Relaxed point defects in KSiTe (Fm-3)

Each is one defect in a periodic cell, named by the atoms that it adds and removes. Nearby atoms may have rearranged, and its site needn't be the most stable one. Unless it was free, the lattice is the bulk crystal's, which may come from another functional.

K in place of one Si atom (K21Si19Te20, charge +2, atomic moments summing to 0.4 μB), loosely relaxed in r2SCAN+rVV10:
60
Lattice="-10.0091 0 10.0091 0 10.0091 10.0091 -10.0091 10.0091 0" pbc="T T T"
Si -1.366 1.867 1.719
Si -8.079 8.037 1.85
Si -10.011 8.843 2.963
Te -6.73 6.607 3.373
Te -2.527 3.152 3.587
K -6.749 9.839 4.722
K -13.467 9.886 4.72
K -10.12 11.559 5.222
Te -10.478 8.046 5.36
Te -6.627 3.403 6.477
Te -3.31 6.671 6.555
K -9.975 15.385 6.808
K -9.965 4.87 6.928
K -6.692 6.818 6.872
K -13.288 6.888 6.942
K -6.714 13.149 6.958
K -13.327 13.248 7.001
Te -9.007 9.284 7.353
Si -8.066 2.013 7.939
Te -5.402 10.03 7.944
Si -1.899 8.126 7.998
Te -14.531 10.07 8.026
Si -16.923 10.082 8.743
Si -3.047 10.089 8.745
Si -11.2 3.301 9.809
Si -8.827 3.28 9.814
Te -12.192 5.584 9.938
Te -7.839 5.565 9.947
Te -12.053 14.516 9.928
Te -7.943 14.515 9.909
Si -11.2 16.857 9.907
Si -8.803 16.854 9.897
K -15.336 7.141 9.988
K -4.688 7.138 9.959
K -4.656 13.041 9.961
K -15.383 13.071 10.029
Si -17.113 10.077 11.147
Si -2.933 10.081 11.141
Si -18.738 11.837 11.729
Si -11.933 18.054 11.849
Te -14.768 10.242 12.043
Te -5.313 10.194 11.974
K -10.049 5.307 12.542
K -10.001 15.203 12.812
K -6.816 13.166 13.042
K -13.232 6.876 13.129
K -6.82 6.858 13.116
K -13.154 13.176 13.065
Te -13.353 16.64 13.35
Te -17.652 13.154 13.615
Te -9.999 8.078 14.432
Te -9.995 12.13 14.405
K -12.952 10.067 15.182
K -7.091 10.057 15.177
Te -13.366 13.463 16.503
Te -16.64 16.697 16.564
Si -10.001 11.292 16.748
Si -9.997 8.885 16.786
Si -11.933 12.031 17.942
Si -18.082 18.128 18

K in place of one Si atom (K21Si19Te20, charge -2, atomic moments summing to 0.5 μB), loosely relaxed in r2SCAN+rVV10:
60
Lattice="-10.0091 0 10.0091 0 10.0091 10.0091 -10.0091 10.0091 0" pbc="T T T"
Si -1.891 1.936 1.965
Si -8.095 7.985 1.992
Si -9.976 11.151 3.141
Si -10.021 8.778 3.188
Te -3.406 3.356 3.388
Te -6.65 6.573 3.447
K -12.961 9.983 4.728
K -7.061 10.181 4.735
Te -10.068 7.949 5.549
Te -10.028 12.055 5.522
Te -6.511 3.276 6.493
K -10.418 4.73 6.461
Te -3.372 6.571 6.636
K -13.367 6.684 6.775
K -13.079 13.076 6.817
K -6.963 6.768 6.915
K -9.995 15.25 7.009
K -7.033 12.937 7.235
Si -8.026 1.937 8.023
Te -14.449 9.874 7.968
Te -5.491 9.883 7.977
Si -1.939 8.031 8.068
Si -16.847 9.98 8.807
Si -3.122 9.977 8.806
Si -9.11 3.672 9.094
K -15.124 12.95 9.701
Si -11.172 3.17 10.016
Te -12.148 5.529 10.004
K -15.325 6.988 10.011
K -4.687 7.025 10.013
K -4.665 12.981 10.023
Te -12.034 14.459 9.989
Si -11.216 16.836 10.009
Si -8.831 16.85 10.036
Te -7.784 5.576 10.131
Te -7.966 14.489 10.101
Si -16.937 9.836 11.157
Si -3.102 10.003 11.202
K -17.574 12.798 11.873
Si -11.923 18.066 11.94
Te -5.476 10.011 12.042
Te -14.643 10.147 12.13
K -10.02 15.259 12.924
K -10.086 4.743 13.02
K -13.205 6.892 13.137
K -6.876 13.08 13.122
K -6.873 7.005 13.191
K -13.071 13.135 13.152
Te -13.404 16.604 13.318
Te -16.075 13.986 14.323
Te -10.042 7.917 14.519
Te -9.995 11.966 14.46
K -6.995 9.943 15.327
K -13.009 9.968 15.29
Te -13.502 13.189 16.648
Te -16.784 16.542 16.672
Si -10.023 8.793 16.881
Si -9.981 11.19 16.884
Si -11.898 11.912 18.126
Si -18.126 18.093 18.134

K in place of one Te atom (K21Si20Te19, charge +1), relaxed in r2SCAN+rVV10:
60
Lattice="-10.0091 0 10.0091 0 10.0091 10.0091 -10.0091 10.0091 0" pbc="T T T"
Si -1.995 1.961 1.793
Si -8.067 8.096 1.871
Si -10.028 10.839 2.004
Si -10.024 8.791 3.026
Te -6.682 6.617 3.325
Te -3.189 3.315 3.556
K -13.102 9.983 4.596
K -6.972 9.995 4.609
Te -10.024 8.391 5.54
Te -6.629 3.458 6.587
Te -3.344 6.661 6.581
K -6.845 6.947 6.786
K -13.134 6.966 6.794
K -9.974 4.877 6.908
K -13.24 13.204 6.983
K -6.686 13.249 6.969
K -9.977 15.362 6.978
Te -5.481 10.073 7.84
Te -14.501 10.065 7.909
Si -8.07 2.01 8.011
Si -1.924 8.133 7.996
Si -16.868 10.07 8.75
Si -3.139 10.071 8.726
Si -8.802 3.237 9.94
K -15.301 7.065 9.946
K -4.714 7.063 9.92
Si -11.211 16.921 9.939
Si -8.806 16.921 9.929
Si -11.216 3.237 9.951
Te -12.087 5.622 9.99
Te -7.934 5.624 9.979
K -15.31 13.062 10.037
K -4.709 13.055 10.03
Te -12.046 14.552 9.962
Te -7.962 14.557 9.951
K -10.004 8.524 10.76
Si -16.825 10.041 11.148
Si -3.213 10.039 11.124
Si -18.055 11.971 11.798
Te -5.61 10.024 11.936
Si -11.975 18.102 11.878
Te -14.456 10.028 12.007
K -10.052 4.685 12.909
K -10.031 15.326 12.925
K -13.256 13.207 13.134
K -6.817 13.186 13.116
K -13.272 6.809 13.172
K -6.791 6.818 13.16
Te -13.396 16.647 13.332
Te -16.94 13.355 13.58
Te -9.996 7.953 14.421
Te -9.995 12.11 14.425
K -12.966 10.067 15.2
K -6.988 10.072 15.219
Te -13.312 13.501 16.601
Te -16.609 16.709 16.585
Si -9.997 8.874 16.781
Si -9.995 11.281 16.788
Si -11.921 12.015 18.023
Si -18.07 18.137 18.005

K in place of one Te atom (K21Si20Te19, charge +3), relaxed in r2SCAN+rVV10:
60
Lattice="-10.0091 0 10.0091 0 10.0091 10.0091 -10.0091 10.0091 0" pbc="T T T"
Si -2.002 2.02 1.794
Si -8.026 8.044 1.867
Si -10.08 11.035 2.64
Si -9.984 8.751 3.078
Te -6.644 6.571 3.306
Te -3.206 3.399 3.461
K -13.093 10.015 4.622
K -6.789 9.712 4.718
Te -9.996 8.267 5.518
Te -6.591 3.419 6.546
Te -3.328 6.658 6.529
K -13.116 6.946 6.772
K -9.97 4.844 6.865
K -6.832 6.87 6.863
K -13.167 13.192 6.907
K -9.977 15.305 6.886
K -6.71 13.164 6.952
Te -14.451 10.028 7.931
Te -5.473 10.033 7.897
Si -8.033 1.978 7.954
Si -1.908 8.097 7.975
Si -16.824 10.014 8.707
Si -3.12 10.041 8.706
Si -8.822 3.25 9.834
Te -12.09 5.595 9.834
Si -11.228 3.25 9.88
K -15.273 7.01 9.904
K -4.683 7.049 9.902
K -15.245 13.022 9.895
Te -12.025 14.524 9.945
Te -7.959 14.503 9.944
Si -11.19 16.883 9.922
Si -8.786 16.867 9.912
K -4.719 13.052 9.972
Te -7.845 5.531 10.06
Si -16.787 9.956 11.113
Si -3.173 10.042 11.107
K -9.675 10.122 11.469
Si -18.218 11.756 11.508
Si -11.946 18.09 11.859
Te -5.541 10.031 11.96
Te -14.497 10.197 12.068
K -10.234 5.138 12.632
K -9.988 15.307 12.915
K -13.236 6.938 13.082
K -6.739 13.186 13.11
K -13.101 13.264 13.105
K -6.786 6.82 13.163
Te -13.364 16.678 13.333
Te -18.484 12.599 13.938
Te -9.948 8.014 14.407
Te -9.939 12.139 14.414
K -6.909 10.035 15.241
K -12.94 10.051 15.227
Te -13.338 13.446 16.534
Te -16.591 16.634 16.564
Si -9.971 8.848 16.779
Si -9.973 11.247 16.766
Si -11.925 11.986 17.966
Si -18.042 18.076 17.979

K in place of one Te atom (K21Si20Te19, charge +2, atomic moments summing to 0.4 μB), relaxed in r2SCAN+rVV10:
60
Lattice="-10.0091 0 10.0091 0 10.0091 10.0091 -10.0091 10.0091 0" pbc="T T T"
Si -2.002 1.974 1.777
Si -8.061 8.097 1.867
Si -10.028 11.018 2.453
Si -10.025 8.79 3.038
Te -6.702 6.63 3.34
Te -3.181 3.319 3.526
K -13.17 9.974 4.618
K -6.924 9.99 4.629
Te -10.028 8.397 5.523
Te -6.617 3.454 6.584
Te -3.348 6.641 6.579
K -6.841 6.942 6.802
K -13.133 6.953 6.81
K -9.976 4.867 6.851
K -13.203 13.18 6.975
K -6.729 13.22 6.962
K -9.978 15.341 6.977
Te -14.498 10.057 7.915
Te -5.478 10.061 7.851
Si -8.063 2.006 7.987
Si -1.925 8.116 7.985
Si -16.861 10.06 8.732
Si -3.137 10.059 8.712
Si -11.214 3.246 9.923
Si -8.802 3.249 9.91
K -15.297 7.053 9.945
K -4.718 7.052 9.921
Si -11.21 16.912 9.937
Si -8.803 16.912 9.925
Te -12.087 5.608 9.978
Te -7.935 5.614 9.971
K -15.293 13.068 10.014
K -4.726 13.06 10.002
Te -12.042 14.553 9.963
Te -7.959 14.557 9.956
K -9.997 8.598 10.761
Si -16.824 10.035 11.136
Si -3.215 10.031 11.115
Si -18.051 11.978 11.783
Te -5.593 10.034 11.927
Si -11.985 18.096 11.877
Te -14.475 10.041 12.001
K -10.048 4.759 12.893
K -10.03 15.286 12.905
K -13.25 13.201 13.132
K -6.811 13.191 13.113
K -13.283 6.82 13.17
K -6.782 6.827 13.157
Te -13.378 16.655 13.345
Te -16.939 13.356 13.55
Te -9.998 7.95 14.42
Te -10 12.097 14.404
K -12.96 10.052 15.195
K -7.005 10.055 15.207
Te -13.331 13.489 16.591
Te -16.604 16.688 16.585
Si -9.996 8.863 16.776
Si -9.994 11.274 16.766
Si -11.925 12.007 18
Si -18.065 18.121 17.994

Si in place of one K atom (K19Si21Te20, charge +1), relaxed in r2SCAN+rVV10:
60
Lattice="-10.0091 0 10.0091 0 10.0091 10.0091 -10.0091 10.0091 0" pbc="T T T"
Si -1.899 1.964 1.846
Si -8.048 8.092 1.928
Si -9.948 11.19 3.039
Si -10.013 8.77 3.143
Si -0.584 3.782 3.338
Te -3.279 3.354 3.436
Te -6.619 6.656 3.377
K -6.912 10.01 4.72
K -13.099 9.954 4.752
Te -10.073 12.079 5.398
Te -10.003 8.094 5.535
Te -6.572 3.37 6.592
Te -3.345 6.62 6.635
K -13.135 6.875 6.889
K -6.827 6.882 6.855
K -6.828 13.185 6.893
K -9.962 15.327 6.941
K -9.963 4.775 6.962
K -13.151 13.134 7.015
Si -8.031 1.964 8.046
Te -14.477 10.014 7.999
Te -5.491 10.035 7.956
Si -1.93 8.085 8.074
Si -16.844 10.024 8.8
Si -3.139 10.037 8.78
Te -7.957 5.541 9.923
K -4.735 13.069 9.943
Si -11.173 3.217 9.968
Si -8.773 3.203 9.976
Te -12.053 5.528 10.003
K -15.255 7.04 10.009
K -4.77 7.021 10.01
K -15.276 13.051 10.029
Te -12.032 14.531 10.037
Te -7.965 14.531 10.003
Si -11.208 16.885 10.021
Si -8.796 16.885 9.998
Si -16.834 10.033 11.207
Si -3.159 10.001 11.19
Si -18.031 11.997 11.908
Te -5.485 10.119 12.043
Si -11.978 18.068 11.97
Te -14.491 10.021 12.056
K -10.038 15.267 12.996
K -7.167 6.76 13.083
K -12.984 6.885 13.102
K -13.158 13.158 13.148
K -6.925 13.19 13.134
Te -16.666 13.382 13.43
Te -13.476 16.682 13.387
Te -10.021 7.97 14.547
Te -9.997 12.042 14.491
K -12.967 10.01 15.252
K -7 9.978 15.26
Te -13.344 13.406 16.617
Te -16.612 16.667 16.618
Si -9.997 8.829 16.883
Si -9.979 11.233 16.856
Si -11.919 11.971 18.061
Si -18.052 18.087 18.071

Si in place of one K atom (K19Si21Te20, charge +3), relaxed in r2SCAN+rVV10:
60
Lattice="-10.0091 0 10.0091 0 10.0091 10.0091 -10.0091 10.0091 0" pbc="T T T"
Si -8.077 8.056 1.941
Si -1.883 1.903 1.986
Si -10.011 8.795 3.18
Si -9.986 11.217 3.232
Te -3.266 3.476 3.381
Te -6.508 6.748 3.36
K -13.01 10.017 4.834
K -7.201 9.857 4.997
Te -10.012 7.911 5.513
Te -9.985 12.043 5.559
Te -6.442 3.268 6.604
Te -3.366 6.637 6.641
K -9.99 15.334 6.76
K -9.886 4.733 6.947
K -6.81 6.824 6.87
K -13.047 6.918 6.897
K -6.868 13.193 6.918
K -12.988 13.127 7.022
Si -8 1.974 8.05
Te -5.495 10.056 7.974
Si -1.94 8.096 8.067
Te -14.434 9.832 8.635
Si -16.984 9.973 8.793
Si -3.154 10.031 8.799
K -15.306 13.506 9.937
Si -11.114 3.091 10.02
Si -8.722 3.219 10.024
Te -8.034 5.602 9.98
K -15.38 6.701 10.003
K -4.823 12.926 10
Te -8.046 14.488 9.982
Te -12.044 14.574 10.048
Si -11.222 16.912 10.021
Si -8.821 16.858 9.986
Te -12.03 5.424 10.122
K -4.818 7.158 10.052
Si -17.092 10.037 11.129
Si -3.162 10.016 11.207
Te -14.626 10.577 11.563
Si -18.149 11.951 11.96
Si -11.963 18.092 11.981
Te -5.468 10.127 12.096
Si -10.894 4.338 12.358
K -9.971 15.326 12.981
K -6.907 13.239 13.126
K -7.16 6.454 13.219
K -13.047 7.068 13.165
K -12.933 13.377 13.207
Te -16.317 12.816 13.448
Te -13.497 16.756 13.411
Te -10.031 8.047 14.478
Te -9.976 12.107 14.533
K -7.114 9.958 15.129
K -13.053 10.101 15.247
Te -16.517 16.741 16.613
Si -10.025 8.83 16.846
Te -13.332 13.504 16.754
Si -9.968 11.248 16.873
Si -18.101 18.045 18.032
Si -11.931 11.941 18.068

Si in place of one K atom (K19Si21Te20, charge -1), loosely relaxed in r2SCAN+rVV10:
60
Lattice="-10.0091 0 10.0091 0 10.0091 10.0091 -10.0091 10.0091 0" pbc="T T T"
Si -1.834 1.894 1.78
Si -8.069 8.121 1.921
Si -9.956 11.181 2.929
Si -10.009 8.816 3.16
Si -0.624 3.655 3.385
Te -6.62 6.665 3.354
Te -3.351 3.284 3.453
K -13.049 9.976 4.729
K -7.001 10.04 4.713
Te -10.004 8.01 5.539
Te -10.085 12.027 5.494
Te -6.559 3.359 6.601
Te -3.32 6.623 6.638
K -6.804 6.87 6.824
K -9.965 15.311 6.814
K -13.146 6.873 6.867
K -6.86 13.182 6.885
K -9.979 4.773 7.009
K -13.122 13.137 6.964
Te -5.475 10.027 7.925
Te -14.484 10.02 7.994
Si -8.045 1.973 8.076
Si -1.915 8.103 8.083
Si -16.86 10.038 8.816
Si -3.123 10.043 8.8
Te -7.923 5.569 9.91
Si -11.154 3.208 9.978
Si -8.777 3.22 9.992
Te -12.079 5.535 9.98
K -15.259 7.056 10.029
K -4.749 7.051 10.017
K -15.277 13.04 10.037
K -4.7 13.041 9.995
Te -12.028 14.531 10.02
Te -7.954 14.535 10.001
Si -11.205 16.899 10.027
Si -8.797 16.896 10.001
Si -3.186 10.032 11.204
Si -16.84 10.057 11.214
Si -18.046 12.009 11.889
Te -5.56 10.052 12.031
Si -11.963 18.114 11.959
Te -14.48 9.997 12.07
K -10.04 15.312 12.996
K -7.181 6.742 13.092
K -12.927 6.753 13.139
K -13.165 13.168 13.149
K -6.889 13.197 13.144
Te -16.651 13.383 13.432
Te -13.462 16.685 13.371
Te -10.012 8.043 14.539
Te -9.974 12.103 14.521
K -12.969 10.011 15.26
K -7.003 9.995 15.264
Te -13.363 13.401 16.617
Te -16.622 16.681 16.621
Si -9.992 8.858 16.885
Si -9.981 11.255 16.884
Si -11.917 11.988 18.079
Si -18.063 18.107 18.08

Si in place of one K atom (K19Si21Te20, charge +2, atomic moments summing to 0.3 μB), loosely relaxed in r2SCAN+rVV10:
60
Lattice="-10.0091 0 10.0091 0 10.0091 10.0091 -10.0091 10.0091 0" pbc="T T T"
Si -8.086 8.066 1.938
Si -1.842 1.881 1.955
Si -10.013 8.807 3.181
Si -9.981 11.22 3.226
Te -6.499 6.756 3.346
Te -3.303 3.432 3.376
K -13.001 10.035 4.802
K -7.211 9.856 4.992
Te -10.017 7.897 5.514
Te -9.979 12.043 5.57
Te -6.438 3.261 6.591
Te -3.359 6.64 6.646
K -9.994 15.336 6.762
K -6.802 6.813 6.863
K -13.048 6.915 6.909
K -6.852 13.189 6.916
K -9.912 4.732 6.993
K -12.992 13.134 6.988
Te -5.481 10.057 7.96
Si -8.006 1.982 8.061
Si -1.941 8.11 8.074
Te -14.432 9.846 8.63
Si -16.99 9.984 8.797
Si -3.139 10.05 8.812
K -15.317 13.496 9.918
Si -11.095 3.047 10.031
Si -8.73 3.208 10.032
Te -8.031 5.603 9.97
K -15.373 6.72 10.006
K -4.796 12.929 10.011
Te -8.033 14.49 9.983
Te -12.052 14.575 10.043
Si -11.223 16.917 10.023
Si -8.822 16.862 9.987
Te -12.069 5.412 10.099
K -4.818 7.181 10.061
Si -17.109 10.047 11.125
Si -3.168 10.036 11.226
Te -14.633 10.592 11.582
Si -18.16 11.953 11.957
Si -11.963 18.107 11.975
Te -5.498 10.102 12.089
Si -10.925 4.342 12.356
K -9.972 15.335 12.983
K -6.886 13.233 13.127
K -7.183 6.412 13.225
K -13.019 6.991 13.17
K -12.927 13.385 13.21
Te -16.296 12.797 13.442
Te -13.489 16.755 13.414
Te -10.024 8.041 14.495
Te -9.969 12.124 14.544
K -7.123 9.957 15.127
K -13.036 10.103 15.251
Te -16.519 16.742 16.618
Te -13.341 13.51 16.723
Si -10.022 8.842 16.851
Si -9.972 11.255 16.887
Si -18.101 18.054 18.038
Si -11.929 11.973 18.074

Si in place of one Te atom (K20Si21Te19, charge +2), relaxed in r2SCAN+rVV10:
60
Lattice="-10.0091 0 10.0091 0 10.0091 10.0091 -10.0091 10.0091 0" pbc="T T T"
Si -1.893 1.865 1.747
Si -8.073 8.07 1.97
Si -9.95 11.193 2.787
Si -10.041 8.893 3.012
Te -6.809 6.624 3.556
Te -2.696 3.078 3.837
K -13.609 9.844 4.707
K -6.803 10.019 4.679
Si -10.34 11.933 5.019
Te -10.259 9.214 5.564
Te -6.532 3.335 6.631
Te -3.327 6.512 6.689
K -9.966 4.72 6.956
K -13.112 6.9 6.993
K -6.769 6.867 6.965
K -6.886 13.12 6.983
K -9.971 15.195 6.967
K -13.078 13.007 7.215
Te -5.472 9.98 7.894
Si -8.039 1.927 8.028
Te -14.501 9.961 8.037
Si -1.92 8.032 8.071
Si -16.867 9.98 8.808
Si -3.138 9.981 8.758
Si -11.208 3.186 9.931
Si -8.777 3.195 9.922
Te -7.943 5.549 9.949
K -4.744 12.977 9.917
K -4.707 6.99 10.035
Si -11.207 16.86 10.036
Si -8.797 16.857 10.024
Te -12.146 5.488 10.094
K -15.309 7.006 10.051
K -15.289 13.013 10.06
Te -12.04 14.509 10.099
Te -7.94 14.511 10.068
Si -16.824 9.995 11.212
Si -3.209 9.987 11.165
Si -18.013 11.974 11.823
Te -5.587 10.086 11.947
Si -11.988 18.073 11.959
Te -14.481 9.977 12.061
K -9.911 4.974 12.77
K -10.028 15.169 12.91
K -6.821 6.893 13.15
K -13.239 13.128 13.186
K -6.819 13.167 13.193
K -13.232 6.781 13.262
Te -16.852 13.387 13.53
Te -13.303 16.627 13.503
Te -10.011 7.934 14.52
Te -9.992 12.041 14.486
K -12.917 9.972 15.243
K -7.13 9.983 15.265
Te -13.375 13.4 16.632
Te -16.599 16.619 16.647
Si -9.989 11.195 16.837
Si -9.997 8.775 16.868
Si -11.933 11.934 18.032
Si -18.061 18.04 18.078

Si in place of one Te atom (K20Si21Te19, charge +4), relaxed in r2SCAN+rVV10:
60
Lattice="-10.0091 0 10.0091 0 10.0091 10.0091 -10.0091 10.0091 0" pbc="T T T"
Si -1.876 1.863 1.776
Si -8.082 8.045 1.956
Si -10.042 11.033 2.906
Si -10.039 8.717 3.157
Te -6.671 6.625 3.423
Te -2.45 3.406 3.732
K -13.031 9.95 4.733
K -7.064 9.957 4.755
Si -10.074 12.457 4.834
Te -10.042 8.214 5.607
Te -6.733 3.365 6.51
Te -3.126 6.536 6.477
K -13.211 6.879 6.857
K -6.762 6.857 6.851
K -13.189 13.064 7.095
K -6.737 13.115 7.066
K -9.994 5.017 7.173
K -9.961 14.986 7.217
Te -5.519 9.942 7.969
Si -8.033 1.933 8.068
Si -1.947 8.01 8.106
Te -14.474 9.956 8.051
Si -16.848 9.975 8.817
Si -3.167 9.972 8.784
Si -11.224 3.18 9.937
Si -8.811 3.187 9.947
K -4.749 12.936 9.934
Te -12.23 5.467 9.961
Te -7.82 5.479 9.984
K -15.35 6.994 9.984
K -4.685 6.993 9.975
K -15.291 12.962 9.973
Si -11.225 16.815 10.048
Si -8.806 16.816 10.039
Te -12.059 14.466 10.075
Te -7.957 14.471 10.085
Si -16.872 9.999 11.228
Si -3.194 9.988 11.196
Si -18.198 11.876 11.805
Si -11.991 18.038 11.962
Te -14.572 10.139 12.141
Te -5.519 10.119 12.068
K -10.061 5.624 12.52
K -13.324 6.954 13.052
K -6.808 6.971 13.082
K -13.274 13.203 13.094
K -6.689 13.209 13.104
K -10.04 15.25 13.054
Te -13.44 16.64 13.417
Te -17.7 13.434 13.775
Te -10.077 8.574 14.515
Te -9.879 11.411 14.466
K -13.234 9.991 15.339
K -6.718 9.964 15.372
Te -13.231 13.384 16.491
Te -16.768 16.583 16.53
Si -9.983 11.159 17.025
Si -10.004 8.814 17.079
Si -11.961 11.931 18.048
Si -18.051 18.01 18.11

Si in place of one Te atom (K20Si21Te19, charge +5, atomic moments summing to 0.6 μB), relaxed in r2SCAN+rVV10:
60
Lattice="-10.0091 0 10.0091 0 10.0091 10.0091 -10.0091 10.0091 0" pbc="T T T"
Si -1.882 1.874 1.783
Si -8.073 8.071 1.961
Si -10.048 11.041 2.914
Si -10.041 8.726 3.159
Te -6.661 6.56 3.335
Te -2.45 3.415 3.742
K -13.039 9.933 4.723
K -7.06 9.948 4.748
Si -10.079 12.463 4.841
Te -10.039 8.188 5.596
Te -6.714 3.351 6.503
Te -3.183 6.504 6.534
K -6.772 6.837 6.803
K -13.202 6.856 6.81
K -9.953 15.147 6.994
K -13.107 13.023 7.118
K -6.834 13.056 7.092
K -10.004 5.001 7.217
Te -5.538 9.941 7.977
Te -14.464 9.963 8.049
Si -8.032 1.941 8.064
Si -1.972 8.026 8.089
Si -16.836 9.997 8.816
Si -3.183 9.986 8.785
Si -11.233 3.18 9.934
Si -8.812 3.188 9.946
Te -12.261 5.456 9.948
K -4.777 12.939 9.942
Te -7.803 5.472 9.976
K -15.297 7.075 9.985
K -4.744 7.068 9.966
K -15.256 12.97 9.997
Si -11.204 16.919 10.044
Si -8.83 16.925 10.033
Te -11.693 14.436 10.098
Te -8.304 14.445 10.105
Si -16.862 10.02 11.231
Si -3.205 10.002 11.201
Si -18.204 11.886 11.811
Si -12.003 18.056 11.968
Te -14.562 10.121 12.144
Te -5.529 10.099 12.074
K -10.059 5.645 12.464
K -13.307 6.933 13.074
K -6.805 6.939 13.113
K -13.094 13.086 13.102
K -6.755 13.145 13.112
K -10.025 15.326 13.278
Te -13.44 16.546 13.323
Te -17.718 13.444 13.784
Te -10.077 8.569 14.511
Te -9.875 11.4 14.466
K -6.713 9.941 15.381
K -13.252 9.97 15.353
Te -13.278 13.365 16.49
Te -16.723 16.545 16.594
Si -9.989 11.163 17.029
Si -10.007 8.816 17.072
Si -11.976 11.938 18.042
Si -18.03 18.033 18.095

Te in place of one K atom (K19Si20Te21, charge +1), relaxed in r2SCAN+rVV10:
60
Lattice="-10.0091 0 10.0091 0 10.0091 10.0091 -10.0091 10.0091 0" pbc="T T T"
Si -1.937 1.9 1.846
Si -8.042 8.037 1.901
Si -10.026 11.068 2.93
Si -10.025 8.71 3.039
Te -6.599 6.638 3.368
Te -3.109 3.396 3.491
K -13.228 9.959 4.682
K -6.871 9.955 4.704
Te -10.034 11.626 5.397
Te -10.027 8.267 5.527
Te -6.564 3.387 6.633
Te -3.34 6.629 6.579
K -13.154 6.874 6.876
K -6.833 6.871 6.867
K -9.992 4.806 7.009
K -13.104 13.118 6.976
K -6.87 13.138 6.974
K -9.984 15.391 6.974
Te -5.503 10.008 7.936
Si -1.931 8.084 8.035
Te -14.475 10.008 8.001
Si -8.042 1.976 8.061
Si -16.847 10.019 8.787
Si -3.152 10.017 8.767
Si -11.21 3.194 9.992
Si -8.812 3.195 9.984
Te -12.068 5.522 9.987
Te -7.957 5.526 9.984
K -15.256 7.031 9.999
K -4.753 7.023 9.972
K -4.718 13.043 9.986
K -15.296 13.056 10.013
Te -12.038 14.496 10.002
Te -7.958 14.505 10.001
Si -11.217 16.856 9.969
Si -8.795 16.859 9.958
Si -16.843 10.01 11.194
Si -3.192 10.002 11.173
Si -18.113 11.905 11.858
Si -12.005 18.028 11.912
Te -5.546 10.097 12.017
Te -14.514 10.111 12.091
K -10.014 15.248 12.915
K -12.914 6.898 13.081
K -7.103 6.912 13.064
K -13.16 13.195 13.167
K -6.833 13.195 13.174
Te -13.474 16.649 13.373
Te -16.987 13.429 13.513
Te -10.031 4.09 13.832
Te -9.993 8.11 14.506
Te -9.98 12.137 14.529
K -12.948 10.03 15.26
K -7.03 10.033 15.268
Te -13.393 13.4 16.624
Te -16.622 16.659 16.587
Si -9.996 8.866 16.863
Si -9.993 11.27 16.873
Si -18.058 18.088 18.043
Si -11.945 11.976 18.069

Te in place of one K atom (K19Si20Te21, charge +3), relaxed in r2SCAN+rVV10:
60
Lattice="-10.0091 0 10.0091 0 10.0091 10.0091 -10.0091 10.0091 0" pbc="T T T"
Si -1.936 1.918 1.837
Si -8.051 8.035 1.928
Si -10.023 11.104 2.927
Si -10.026 8.748 3.054
Te -6.624 6.631 3.401
Te -3.095 3.445 3.456
K -13.154 9.994 4.669
K -6.928 9.99 4.694
Te -10.029 11.715 5.386
Te -10.035 8.407 5.562
Te -6.772 3.384 6.481
Te -3.249 6.614 6.504
K -13.192 6.906 6.879
K -6.772 6.896 6.865
K -13.223 13.141 6.935
K -6.726 13.167 6.933
K -9.985 15.151 7.12
K -9.982 5.043 7.156
Te -14.468 10.022 8.015
Te -5.51 10.029 7.951
Si -8.041 1.963 8.082
Si -1.964 8.037 8.083
Si -16.838 10.007 8.8
Si -3.162 10.011 8.777
K -4.69 13.044 9.946
Si -11.207 3.21 9.988
Si -8.809 3.213 9.984
Te -12.085 5.527 9.964
Te -7.931 5.533 9.965
K -15.268 7.023 10.026
K -4.75 7.025 10
K -15.326 13.051 9.959
Te -12.061 14.477 10.002
Te -7.947 14.478 10.002
Si -11.225 16.828 10.013
Si -8.794 16.826 10.002
Si -16.855 10.008 11.205
Si -3.182 10.006 11.183
Si -18.108 11.925 11.854
Si -12.003 18.032 11.94
Te -5.536 10.084 12.012
Te -14.524 10.091 12.079
K -10.037 15.217 12.927
K -12.953 6.923 13.013
K -7.11 6.941 13.007
K -13.316 13.21 13.047
K -6.742 13.186 13.052
Te -13.467 16.659 13.408
Te -16.994 13.472 13.489
Te -10.036 4.187 13.754
Te -10.002 8.561 14.494
Te -9.956 11.413 14.472
K -13.207 10.001 15.318
K -6.742 9.989 15.339
Te -13.16 13.409 16.462
Te -16.694 16.642 16.519
Si -9.988 11.163 17.04
Si -9.996 8.814 17.059
Si -11.942 11.967 18.084
Si -18.026 18.034 18.089

Te in place of one K atom (K19Si20Te21, charge -1), loosely relaxed in r2SCAN+rVV10:
60
Lattice="-10.0091 0 10.0091 0 10.0091 10.0091 -10.0091 10.0091 0" pbc="T T T"
Si -2.003 1.971 1.924
Si -8.046 8.068 1.925
Si -10.014 11.192 2.99
Si -10.019 8.801 3.07
Te -3.668 3.168 3.326
Te -6.651 6.584 3.365
K -13.179 9.947 4.659
K -6.89 9.95 4.674
Te -10.019 11.878 5.402
Te -10.024 8.122 5.5
Te -6.618 3.394 6.568
Te -3.404 6.724 6.64
K -13.049 13.288 6.714
K -6.952 13.298 6.705
K -13.126 6.908 6.86
K -6.875 6.902 6.858
K -9.994 4.808 7.006
K -9.998 15.506 7.274
Te -14.48 10.083 7.941
Te -5.503 10.085 7.892
Si -8.048 2.005 8.069
Si -1.944 8.135 8.068
Si -16.838 10.061 8.791
Si -3.166 10.06 8.781
Te -12.072 5.537 9.946
K -15.249 13.03 9.938
K -4.769 13.021 9.927
Si -11.218 3.204 10.038
Si -8.8 3.206 10.024
Te -7.945 5.541 9.954
K -15.232 7.01 10.035
K -4.779 7.01 10.021
Te -12.057 14.539 9.971
Te -7.951 14.543 9.967
Si -11.22 16.902 10.006
Si -8.794 16.902 9.995
Si -16.825 10.007 11.194
Si -3.202 10.01 11.186
Te -5.591 9.877 11.948
Si -18.03 11.969 11.928
Si -11.993 18.067 11.94
Te -14.457 9.868 11.994
K -13.011 13.048 13.041
K -7.019 13.051 13.032
K -10.027 15.334 13.007
K -12.77 6.465 13.221
K -7.224 6.478 13.215
Te -16.376 13.181 13.324
Te -13.418 16.599 13.37
Te -10.012 4.464 14.327
Te -9.99 8.142 14.508
Te -9.995 12.114 14.537
K -12.989 10.006 15.212
K -6.991 10.016 15.216
Te -13.362 13.412 16.584
Te -16.577 16.742 16.649
Si -10 8.877 16.88
Si -10 11.276 16.894
Si -11.949 12.004 18.086
Si -18.054 18.137 18.074
